Relaxed structures from a DFT study of Ag on Ru's site at the I2 stacking fault on (0001) in Ru (P63/mmc)

They can include metastable forms and reference structures, such as a clean host or a free molecule. Learned potentials proposed many of the starting structures, and made any amorphous part.

A guest at one site (AgRu143), relaxed in r2SCAN:
144
Lattice="8.1128 -4.6839 0 0 9.3679 0 -1.3521 -0.7807 25.6536" pbc="T T T"
Ru 6.763 -3.904 2.083
Ru 2.706 -1.56 2.081
Ru 5.41 -1.561 2.086
Ru 1.353 0.781 2.096
Ru 4.057 0.781 2.083
Ru 6.762 0.781 2.086
Ru 0.002 3.123 2.081
Ru 2.705 3.123 2.083
Ru 5.409 3.123 2.084
Ru 1.353 5.466 2.086
Ru 4.058 5.465 2.086
Ru 0.001 7.809 2.083
Ru 4.061 -2.341 4.217
Ru 6.764 -2.34 4.224
Ru 0.002 0.001 4.216
Ru 2.709 0.001 4.217
Ru 5.413 0.002 4.215
Ru 1.356 2.346 4.217
Ru 4.06 2.344 4.225
Ru 6.762 2.343 4.216
Ru 0.003 4.687 4.217
Ru 2.708 4.687 4.215
Ru 5.41 4.685 4.216
Ru 1.356 7.028 4.224
Ru 6.76 -3.905 6.349
Ru 2.707 -1.562 6.348
Ru 0 3.125 6.348
Ru -0.002 7.807 6.349
Ru 5.414 -1.564 6.363
Ru 1.352 0.781 6.351
Ru 4.059 0.779 6.35
Ru 6.761 0.781 6.356
Ru 2.704 3.125 6.35
Ru 5.404 3.12 6.361
Ru 1.352 5.471 6.363
Ru 4.057 5.465 6.356
Ru -0.009 -0.005 8.434
Ru 2.715 -0.003 8.437
Ru 1.354 2.353 8.437
Ru 4.06 -2.342 8.463
Ru 6.775 -2.349 8.479
Ru 5.414 -0.001 8.462
Ru 4.047 2.336 8.477
Ru 6.761 2.342 8.462
Ru 0.002 4.687 8.463
Ru 2.706 4.689 8.462
Ru 5.409 4.684 8.462
Ru 1.353 7.042 8.479
Ru 6.676 -3.92 10.612
Ru 2.744 -1.627 10.613
Ru 5.4 -1.567 10.603
Ru 4.124 0.763 10.613
Ru 6.751 0.776 10.593
Ru 5.4 3.117 10.602
Ru -0.037 3.19 10.613
Ru 2.723 3.19 10.613
Ru 1.343 5.46 10.603
Ru 4.048 5.458 10.593
Ru -0.057 7.741 10.612
Ag 1.346 0.777 10.669
Ru 5.435 -3.113 12.845
Ru 4.046 -0.766 12.823
Ru 6.773 -0.792 12.843
Ru 5.401 1.57 12.843
Ru 1.36 3.887 12.823
Ru 4.06 3.892 12.843
Ru 6.788 3.919 12.826
Ru 0.021 6.263 12.845
Ru 2.701 6.262 12.843
Ru 1.36 -0.832 12.89
Ru -0.04 1.593 12.89
Ru 2.759 1.593 12.888
Ru 4.056 -2.343 14.976
Ru 6.754 -2.339 14.973
Ru -0.003 -0.002 14.975
Ru 2.705 -0.001 14.974
Ru 5.407 -0.001 14.977
Ru 1.351 2.343 14.974
Ru 4.06 2.344 14.973
Ru 6.759 2.341 14.976
Ru -0.001 4.684 14.976
Ru 2.703 4.683 14.977
Ru 5.407 4.683 14.976
Ru 1.351 7.018 14.973
Ru 5.408 -3.124 17.09
Ru 1.352 -0.78 17.09
Ru 4.056 -0.78 17.082
Ru 6.761 -0.779 17.089
Ru 0.001 1.561 17.09
Ru 2.703 1.56 17.091
Ru 5.41 1.56 17.089
Ru 1.352 3.902 17.082
Ru 4.056 3.905 17.089
Ru 6.761 3.904 17.082
Ru -0.001 6.245 17.09
Ru 2.706 6.245 17.089
Ru 4.054 -2.344 19.227
Ru 6.757 -2.344 19.221
Ru -0.004 -0.003 19.228
Ru 2.702 -0.002 19.226
Ru 5.405 -0.003 19.228
Ru 1.349 2.341 19.226
Ru 4.053 2.34 19.22
Ru 6.757 2.341 19.227
Ru -0.003 4.682 19.227
Ru 2.7 4.682 19.228
Ru 5.406 4.681 19.227
Ru 1.349 7.024 19.221
Ru 5.408 -3.124 21.359
Ru 1.351 -0.781 21.358
Ru 4.055 -0.781 21.353
Ru 6.759 -0.782 21.356
Ru -0.001 1.56 21.358
Ru 2.703 1.561 21.36
Ru 5.407 1.56 21.356
Ru 1.351 3.903 21.353
Ru 4.055 3.902 21.356
Ru 6.76 3.903 21.354
Ru -0.001 6.245 21.359
Ru 2.703 6.244 21.356
Ru 4.054 -2.343 23.485
Ru 6.758 -2.343 23.481
Ru -0.003 -0.002 23.487
Ru 2.703 -0.001 23.484
Ru 5.406 -0.002 23.486
Ru 1.35 2.341 23.484
Ru 4.054 2.341 23.482
Ru 6.758 2.341 23.484
Ru -0.002 4.683 23.485
Ru 2.701 4.682 23.486
Ru 5.406 4.683 23.484
Ru 1.35 7.024 23.481
Ru 2.706 -3.122 25.612
Ru 5.411 -3.122 25.614
Ru -1.35 -0.779 25.606
Ru 1.354 -0.779 25.608
Ru 4.059 -0.779 25.611
Ru 0.002 1.562 25.608
Ru 2.706 1.562 25.615
Ru 5.411 1.562 25.612
Ru -1.351 3.904 25.612
Ru 1.354 3.905 25.611
Ru 4.058 3.905 25.612
Ru 0.002 6.247 25.614

A guest at one site (AgRu143), relaxed in r2SCAN:
144
Lattice="8.1128 -4.6839 0 0 9.3679 0 -1.3521 -0.7807 25.6536" pbc="T T T"
Ru 6.76 -3.902 2.085
Ru 2.704 -1.559 2.09
Ru 5.41 -1.56 2.082
Ru 1.356 0.783 2.084
Ru 4.058 0.782 2.081
Ru 6.762 0.782 2.08
Ru 0.002 3.122 2.09
Ru 2.706 3.123 2.081
Ru 5.412 3.124 2.09
Ru 1.354 5.466 2.082
Ru 4.058 5.465 2.08
Ru 0.001 7.805 2.085
Ru 4.057 -2.339 4.222
Ru 6.762 -2.334 4.209
Ru 0.004 0.002 4.224
Ru 2.714 0.002 4.211
Ru 5.412 0.002 4.216
Ru 1.359 2.349 4.211
Ru 4.062 2.345 4.221
Ru 6.761 2.338 4.212
Ru 0.003 4.683 4.222
Ru 2.708 4.686 4.216
Ru 5.405 4.686 4.212
Ru 1.36 7.023 4.209
Ru 6.748 -3.896 6.304
Ru 1.368 0.79 6.306
Ru -0.001 7.792 6.304
Ru 2.697 -1.558 6.358
Ru 5.406 -1.557 6.353
Ru 4.062 0.781 6.352
Ru 6.759 0.777 6.354
Ru 0 3.115 6.358
Ru 2.707 3.127 6.352
Ru 5.416 3.127 6.359
Ru 1.355 5.46 6.353
Ru 4.052 5.465 6.354
Ru 4.058 -2.34 8.471
Ru 6.745 -2.315 8.472
Ag 0.001 0.001 8.517
Ru 2.738 0.002 8.473
Ru 5.411 0.001 8.474
Ru 4.058 2.343 8.471
Ru 6.749 2.316 8.474
Ru 1.371 2.37 8.473
Ru 0.002 4.684 8.471
Ru 2.706 4.685 8.474
Ru 5.38 4.687 8.474
Ru 1.368 6.999 8.472
Ru 2.684 -1.563 10.594
Ru 5.397 -1.577 10.615
Ru 4.041 0.788 10.615
Ru 6.765 0.776 10.616
Ru -0.012 3.106 10.594
Ru 2.703 3.106 10.615
Ru 5.404 3.12 10.595
Ru 1.333 5.462 10.615
Ru 4.055 5.47 10.616
Ru 6.685 -3.867 10.688
Ru 1.417 0.818 10.691
Ru -0.006 7.723 10.688
Ru 5.42 -3.124 12.828
Ru 1.352 -0.77 12.835
Ru 4.074 -0.774 12.847
Ru 6.764 -0.767 12.845
Ru 0.009 1.556 12.835
Ru 2.701 1.559 12.824
Ru 5.416 1.558 12.845
Ru 1.367 3.915 12.847
Ru 4.057 3.911 12.845
Ru 6.777 3.913 12.84
Ru 2.717 6.241 12.845
Ru 0.004 6.256 12.828
Ru 4.047 -2.338 14.981
Ru 6.755 -2.343 14.98
Ru -0.001 -0.001 14.979
Ru 2.704 0 14.978
Ru 5.407 -0.001 14.968
Ru 1.352 2.342 14.978
Ru 4.061 2.345 14.983
Ru 6.759 2.339 14.979
Ru -0.001 4.674 14.981
Ru 2.702 4.683 14.968
Ru 5.405 4.684 14.979
Ru 1.349 7.022 14.98
Ru 5.407 -3.122 17.084
Ru 1.352 -0.781 17.086
Ru 4.056 -0.781 17.091
Ru 6.76 -0.781 17.09
Ru -0.001 1.561 17.086
Ru 2.706 1.562 17.083
Ru 5.408 1.56 17.088
Ru 1.352 3.903 17.091
Ru 4.055 3.904 17.088
Ru 6.759 3.902 17.088
Ru 0 6.243 17.084
Ru 2.704 6.244 17.09
Ru 4.053 -2.344 19.224
Ru 6.757 -2.345 19.226
Ru -0.005 -0.003 19.221
Ru 2.7 -0.001 19.222
Ru 5.405 -0.002 19.217
Ru 1.349 2.339 19.222
Ru 4.054 2.34 19.225
Ru 6.757 2.341 19.224
Ru -0.004 4.682 19.224
Ru 2.7 4.682 19.217
Ru 5.406 4.681 19.224
Ru 1.348 7.024 19.226
Ru 5.407 -3.123 21.353
Ru 1.351 -0.781 21.355
Ru 4.055 -0.781 21.357
Ru 6.758 -0.782 21.355
Ru -0.001 1.56 21.355
Ru 2.703 1.56 21.352
Ru 5.407 1.56 21.356
Ru 1.351 3.903 21.357
Ru 4.054 3.903 21.356
Ru 6.76 3.903 21.364
Ru -0.001 6.244 21.353
Ru 2.702 6.244 21.355
Ru 4.054 -2.343 23.483
Ru 6.758 -2.343 23.485
Ru -0.001 -0.001 23.478
Ru 2.702 -0.001 23.483
Ru 5.406 -0.001 23.481
Ru 1.35 2.341 23.483
Ru 4.054 2.341 23.485
Ru 6.758 2.341 23.479
Ru -0.002 4.682 23.483
Ru 2.702 4.683 23.481
Ru 5.406 4.683 23.479
Ru 1.35 7.024 23.485
Ru 2.705 -3.121 25.61
Ru 5.411 -3.122 25.604
Ru -1.35 -0.779 25.616
Ru 1.353 -0.778 25.605
Ru 4.059 -0.779 25.611
Ru 0.002 1.561 25.605
Ru 2.707 1.563 25.608
Ru 5.412 1.564 25.605
Ru -1.35 3.903 25.61
Ru 1.355 3.905 25.611
Ru 4.06 3.905 25.605
Ru 0.002 6.247 25.604

A guest at one site (AgRu143), relaxed in r2SCAN:
144
Lattice="8.1128 -4.6839 0 0 9.3679 0 -1.3521 -0.7807 25.6536" pbc="T T T"
Ru 6.756 -3.902 2.078
Ru 2.708 -1.567 2.078
Ru 5.413 -1.562 2.086
Ru 1.354 0.782 2.086
Ru 4.065 0.782 2.078
Ru 6.762 0.782 2.082
Ru -0.003 3.128 2.078
Ru 2.71 3.129 2.078
Ru 5.407 3.122 2.085
Ru 1.354 5.469 2.086
Ru 4.058 5.465 2.082
Ru -0.001 7.801 2.078
Ru 4.064 -2.342 4.213
Ru 6.77 -2.343 4.225
Ru -0.017 -0.01 4.163
Ru 2.728 -0.009 4.162
Ru 5.416 0 4.214
Ru 4.056 2.342 4.225
Ru 6.759 2.342 4.214
Ru 1.356 2.367 4.162
Ru 0.004 4.691 4.213
Ru 2.708 4.691 4.214
Ru 5.408 4.683 4.214
Ru 1.356 7.034 4.225
Ag 1.353 0.781 6.341
Ru 6.722 -3.906 6.362
Ru 2.726 -1.593 6.364
Ru 5.408 -1.562 6.363
Ru 4.094 0.778 6.362
Ru 6.76 0.78 6.363
Ru 5.41 3.123 6.364
Ru -0.017 3.157 6.364
Ru 2.72 3.156 6.362
Ru 1.351 5.464 6.363
Ru 4.056 5.465 6.363
Ru -0.022 7.775 6.362
Ru 4.065 -2.345 8.484
Ru 6.766 -2.343 8.473
Ru -0.01 -0.006 8.528
Ru 2.713 -0.003 8.53
Ru 5.416 -0.004 8.484
Ru 4.054 2.341 8.472
Ru 6.756 2.339 8.485
Ru 1.354 2.352 8.53
Ru 0.001 4.693 8.484
Ru 2.705 4.692 8.484
Ru 5.403 4.681 8.485
Ru 1.354 7.031 8.473
Ru 6.747 -3.916 10.616
Ru 2.703 -1.567 10.618
Ru 5.4 -1.565 10.609
Ru 1.34 0.774 10.614
Ru 4.055 0.768 10.615
Ru 6.749 0.774 10.616
Ru -0.006 3.125 10.618
Ru 2.692 3.128 10.615
Ru 5.4 3.118 10.612
Ru 1.344 5.459 10.609
Ru 4.045 5.458 10.616
Ru -0.018 7.801 10.616
Ru 5.419 -3.117 12.847
Ru 1.362 -0.786 12.848
Ru 4.062 -0.775 12.84
Ru 6.771 -0.777 12.846
Ru 0.001 1.573 12.848
Ru 2.723 1.572 12.849
Ru 5.416 1.57 12.846
Ru 1.36 3.905 12.84
Ru 4.067 3.905 12.846
Ru 6.77 3.909 12.841
Ru 0.01 6.252 12.847
Ru 2.712 6.253 12.846
Ru 4.055 -2.343 14.976
Ru 6.759 -2.343 14.975
Ru -0.001 -0.001 14.974
Ru 2.703 -0.001 14.972
Ru 5.407 -0.001 14.977
Ru 1.351 2.341 14.972
Ru 4.055 2.341 14.975
Ru 6.759 2.341 14.976
Ru -0.001 4.683 14.976
Ru 2.702 4.683 14.977
Ru 5.407 4.683 14.976
Ru 1.351 7.025 14.975
Ru 5.409 -3.124 17.086
Ru 1.351 -0.779 17.085
Ru 4.056 -0.78 17.084
Ru 6.76 -0.78 17.085
Ru 0.001 1.56 17.085
Ru 2.703 1.561 17.085
Ru 5.409 1.561 17.084
Ru 1.352 3.903 17.084
Ru 4.056 3.904 17.084
Ru 6.762 3.904 17.083
Ru -0.001 6.246 17.086
Ru 2.704 6.245 17.085
Ru 4.054 -2.343 19.222
Ru 6.758 -2.344 19.22
Ru -0.004 -0.003 19.228
Ru 2.702 -0.002 19.221
Ru 5.405 -0.002 19.223
Ru 1.349 2.341 19.221
Ru 4.053 2.34 19.22
Ru 6.757 2.341 19.222
Ru -0.002 4.682 19.222
Ru 2.7 4.682 19.223
Ru 5.405 4.681 19.222
Ru 1.349 7.024 19.22
Ru 5.407 -3.123 21.354
Ru 1.351 -0.781 21.351
Ru 4.055 -0.781 21.353
Ru 6.759 -0.781 21.353
Ru -0.001 1.561 21.351
Ru 2.703 1.561 21.355
Ru 5.407 1.56 21.353
Ru 1.351 3.903 21.353
Ru 4.055 3.903 21.353
Ru 6.76 3.903 21.352
Ru -0.001 6.244 21.354
Ru 2.703 6.244 21.353
Ru 4.055 -2.344 23.48
Ru 6.759 -2.343 23.476
Ru -0.001 -0.001 23.487
Ru 2.701 -0.002 23.476
Ru 5.407 -0.001 23.48
Ru 1.349 2.34 23.476
Ru 4.054 2.341 23.479
Ru 6.758 2.342 23.476
Ru -0.002 4.683 23.48
Ru 2.702 4.683 23.48
Ru 5.407 4.682 23.476
Ru 1.35 7.025 23.476
Ru 2.707 -3.122 25.607
Ru 5.412 -3.122 25.61
Ru 1.356 -0.781 25.607
Ru 4.059 -0.779 25.606
Ru 0.002 1.565 25.607
Ru 2.706 1.562 25.61
Ru 5.41 1.562 25.606
Ru -1.35 3.905 25.607
Ru 1.355 3.905 25.606
Ru 4.058 3.905 25.606
Ru 6.761 3.904 25.606
Ru 0.003 6.248 25.61

A guest at one site (AgRu143), relaxed in r2SCAN:
144
Lattice="8.1128 -4.6839 0 0 9.3679 0 -1.3521 -0.7807 25.6536" pbc="T T T"
Ru 6.724 -3.904 2.089
Ru 2.726 -1.592 2.089
Ru 5.409 -1.56 2.089
Ag 1.354 0.782 2.093
Ru 4.095 0.779 2.089
Ru 6.761 0.782 2.089
Ru 5.411 3.124 2.088
Ru -0.016 3.157 2.089
Ru 2.722 3.157 2.089
Ru 1.353 5.464 2.089
Ru 4.058 5.465 2.089
Ru -0.019 7.775 2.089
Ru 4.064 -2.342 4.232
Ru 6.771 -2.343 4.22
Ru 5.416 0 4.233
Ru 4.055 2.341 4.22
Ru 6.761 2.343 4.232
Ru 0.004 4.69 4.232
Ru 2.708 4.69 4.233
Ru 5.409 4.683 4.232
Ru 1.357 7.035 4.22
Ru -0.016 -0.009 4.283
Ru 2.727 -0.008 4.284
Ru 1.356 2.366 4.284
Ru 6.755 -3.902 6.374
Ru 2.707 -1.567 6.375
Ru 5.413 -1.564 6.363
Ru 1.353 0.781 6.364
Ru 4.063 0.782 6.374
Ru 6.761 0.781 6.37
Ru -0.004 3.128 6.375
Ru 2.709 3.128 6.374
Ru 5.406 3.121 6.365
Ru 1.352 5.469 6.363
Ru 4.057 5.465 6.37
Ru -0.001 7.801 6.374
Ru 4.059 -2.341 8.481
Ru 6.763 -2.341 8.477
Ru 0 0 8.481
Ru 2.707 0 8.481
Ru 5.411 0.001 8.482
Ru 1.354 2.344 8.481
Ru 4.059 2.343 8.477
Ru 6.763 2.343 8.482
Ru 0.002 4.686 8.481
Ru 2.706 4.685 8.482
Ru 5.41 4.685 8.482
Ru 1.354 7.027 8.477
Ru 6.754 -3.912 10.617
Ru 2.698 -1.565 10.618
Ru 5.401 -1.565 10.612
Ru 1.343 0.776 10.604
Ru 4.049 0.773 10.616
Ru 6.751 0.775 10.61
Ru -0.007 3.119 10.618
Ru 2.694 3.12 10.616
Ru 5.4 3.118 10.614
Ru 1.345 5.46 10.612
Ru 4.047 5.459 10.61
Ru -0.011 7.805 10.617
Ru 5.42 -3.119 12.841
Ru 1.362 -0.779 12.839
Ru 4.063 -0.776 12.835
Ru 6.771 -0.778 12.838
Ru 0.006 1.569 12.839
Ru 2.714 1.567 12.842
Ru 5.415 1.567 12.837
Ru 1.359 3.907 12.835
Ru 4.065 3.906 12.837
Ru 6.768 3.908 12.835
Ru 0.009 6.253 12.841
Ru 2.712 6.253 12.838
Ru 4.055 -2.343 14.97
Ru 6.759 -2.343 14.969
Ru -0.003 -0.001 14.974
Ru 2.703 -0.001 14.97
Ru 5.407 -0.002 14.97
Ru 1.351 2.341 14.97
Ru 4.054 2.341 14.969
Ru 6.759 2.341 14.97
Ru -0.002 4.683 14.97
Ru 2.702 4.683 14.97
Ru 5.406 4.683 14.97
Ru 1.35 7.025 14.969
Ru 5.408 -3.123 17.082
Ru 1.351 -0.78 17.077
Ru 4.057 -0.781 17.08
Ru 6.76 -0.78 17.08
Ru 0 1.56 17.077
Ru 2.703 1.561 17.082
Ru 5.409 1.56 17.08
Ru 1.352 3.903 17.08
Ru 4.055 3.904 17.08
Ru 6.76 3.903 17.077
Ru -0.001 6.245 17.082
Ru 2.704 6.244 17.08
Ru 4.053 -2.344 19.217
Ru 6.758 -2.345 19.211
Ru -0.004 -0.002 19.227
Ru 2.7 -0.003 19.213
Ru 5.405 -0.002 19.218
Ru 1.347 2.339 19.213
Ru 4.052 2.339 19.215
Ru 6.757 2.341 19.213
Ru -0.004 4.682 19.217
Ru 2.701 4.682 19.218
Ru 5.406 4.681 19.213
Ru 1.348 7.025 19.211
Ru 1.353 -0.783 21.349
Ru 4.056 -0.781 21.347
Ru 6.759 -0.781 21.348
Ru -0.002 1.563 21.349
Ru 5.406 1.56 21.348
Ru 1.351 3.903 21.347
Ru 4.054 3.902 21.348
Ru 6.758 3.902 21.349
Ru 2.703 6.244 21.348
Ru 5.408 -3.124 21.354
Ru 2.703 1.56 21.354
Ru -0.001 6.245 21.354
Ru 4.057 -2.345 23.483
Ru 6.754 -2.338 23.471
Ru -0.002 -0.001 23.48
Ru 2.709 -0.001 23.472
Ru 5.406 -0.001 23.478
Ru 1.354 2.346 23.472
Ru 4.051 2.339 23.482
Ru 6.756 2.335 23.472
Ru -0.002 4.686 23.483
Ru 2.702 4.683 23.478
Ru 5.4 4.683 23.472
Ru 1.352 7.018 23.471
Ru 2.711 -3.124 25.604
Ru 5.417 -3.125 25.615
Ru 1.371 -0.789 25.555
Ru 4.062 -0.782 25.604
Ru 0.002 1.582 25.555
Ru 2.701 1.559 25.615
Ru 5.406 1.56 25.604
Ru -1.35 3.909 25.604
Ru 1.354 3.909 25.604
Ru 4.054 3.902 25.604
Ru 6.745 3.894 25.555
Ru 0.002 6.253 25.615

A guest at one site (AgRu143), relaxed in r2SCAN:
144
Lattice="8.1128 -4.6839 0 0 9.3679 0 -1.3521 -0.7807 25.6536" pbc="T T T"
Ru 6.744 -3.893 2.148
Ru 2.7 -1.558 2.087
Ru 5.405 -1.559 2.098
Ru 1.371 0.792 2.148
Ru 4.062 0.785 2.098
Ru 6.763 0.777 2.098
Ru 0.001 3.117 2.087
Ru 2.71 3.125 2.098
Ru 5.414 3.126 2.086
Ru 1.353 5.46 2.098
Ru 4.054 5.468 2.098
Ru 0.001 7.787 2.148
Ru 4.057 -2.338 4.224
Ru 6.762 -2.334 4.236
Ru 0.003 0.002 4.225
Ru 2.714 0.002 4.235
Ru 5.412 0.002 4.229
Ru 1.359 2.35 4.235
Ru 4.063 2.346 4.227
Ru 6.76 2.338 4.235
Ru 0.003 4.682 4.224
Ru 2.708 4.686 4.229
Ru 5.405 4.686 4.235
Ru 1.36 7.023 4.236
Ru 6.759 -3.902 6.368
Ru 2.705 -1.561 6.364
Ru 5.408 -1.56 6.368
Ru 1.354 0.782 6.369
Ru 4.058 0.78 6.369
Ru 6.76 0.78 6.37
Ru 0.001 3.123 6.364
Ru 2.705 3.124 6.369
Ru 5.41 3.123 6.364
Ru 1.353 5.464 6.368
Ru 4.056 5.464 6.37
Ru 0 7.805 6.368
Ru 4.057 -2.341 8.479
Ru 6.762 -2.342 8.483
Ru 0.002 0.001 8.472
Ru 2.705 0.002 8.482
Ru 5.41 0.001 8.478
Ru 1.354 2.342 8.482
Ru 4.059 2.344 8.48
Ru 6.763 2.344 8.482
Ru 0.001 4.683 8.479
Ru 2.706 4.685 8.478
Ru 5.411 4.685 8.482
Ru 1.352 7.027 8.483
Ru 6.75 -3.906 10.612
Ru 2.694 -1.566 10.607
Ru 5.4 -1.566 10.609
Ru 1.345 0.777 10.614
Ru 4.047 0.776 10.609
Ru 6.752 0.776 10.61
Ru -0.009 3.117 10.607
Ru 2.695 3.117 10.609
Ru 5.398 3.116 10.606
Ru 1.343 5.46 10.609
Ru 4.049 5.46 10.61
Ru -0.008 7.799 10.612
Ru 5.416 -3.119 12.835
Ru 1.36 -0.773 12.836
Ru 4.067 -0.774 12.838
Ru 6.768 -0.773 12.838
Ru 0.01 1.564 12.836
Ru 2.71 1.565 12.834
Ru 5.419 1.565 12.837
Ru 1.364 3.909 12.838
Ru 4.064 3.91 12.837
Ru 6.773 3.91 12.846
Ru 2.715 6.247 12.838
Ru 0.007 6.25 12.835
Ru 4.054 -2.342 14.968
Ru 6.759 -2.342 14.969
Ru -0.002 -0.001 14.966
Ru 2.703 -0.001 14.968
Ru 5.407 -0.001 14.967
Ru 1.351 2.342 14.968
Ru 4.055 2.341 14.97
Ru 6.759 2.341 14.965
Ru -0.001 4.682 14.968
Ru 2.702 4.683 14.967
Ru 5.407 4.683 14.965
Ru 1.351 7.025 14.969
Ru 5.408 -3.123 17.073
Ru 1.351 -0.78 17.074
Ru 4.056 -0.781 17.078
Ru 6.76 -0.782 17.078
Ru 0 1.56 17.074
Ru 2.705 1.562 17.077
Ru 5.409 1.562 17.075
Ru 1.352 3.903 17.078
Ru 4.057 3.904 17.075
Ru 6.76 3.903 17.086
Ru 0 6.245 17.073
Ru 2.703 6.246 17.078
Ru 4.053 -2.344 19.215
Ru 6.757 -2.346 19.22
Ru -0.002 -0.001 19.215
Ru 2.701 -0.001 19.214
Ru 5.405 -0.003 19.214
Ru 1.349 2.34 19.214
Ru 4.054 2.341 19.22
Ru 6.757 2.337 19.215
Ru -0.003 4.682 19.215
Ru 2.7 4.682 19.214
Ru 5.403 4.683 19.215
Ru 1.347 7.025 19.22
Ru 5.405 -3.117 21.343
Ru 1.357 -0.782 21.343
Ru 4.055 -0.781 21.348
Ru 0.001 1.566 21.343
Ru 5.403 1.555 21.344
Ru 1.351 3.903 21.348
Ru 4.048 3.902 21.344
Ru 0.003 6.239 21.343
Ru 6.759 -0.785 21.354
Ru 2.705 1.562 21.353
Ru 6.759 3.902 21.351
Ru 2.7 6.246 21.354
Ru 0.016 0.009 23.426
Ru 6.758 2.322 23.426
Ru 5.389 4.692 23.426
Ru 6.758 -2.351 23.486
Ru 4.05 -2.341 23.475
Ru 2.706 0.001 23.475
Ru 5.406 -0.007 23.475
Ru 1.354 2.343 23.475
Ru 4.06 2.344 23.486
Ru -0.002 4.677 23.475
Ru 2.697 4.685 23.475
Ru 1.343 7.028 23.486
Ru 2.707 -3.121 25.613
Ru 5.39 -3.089 25.613
Ag -1.351 -0.78 25.613
Ru 1.392 -0.777 25.613
Ru 4.059 -0.779 25.613
Ru 5.394 1.529 25.613
Ru 0.023 1.594 25.613
Ru 2.706 1.562 25.613
Ru -1.35 3.905 25.613
Ru 1.355 3.904 25.613
Ru 4.021 3.907 25.613
Ru 0.019 6.212 25.613
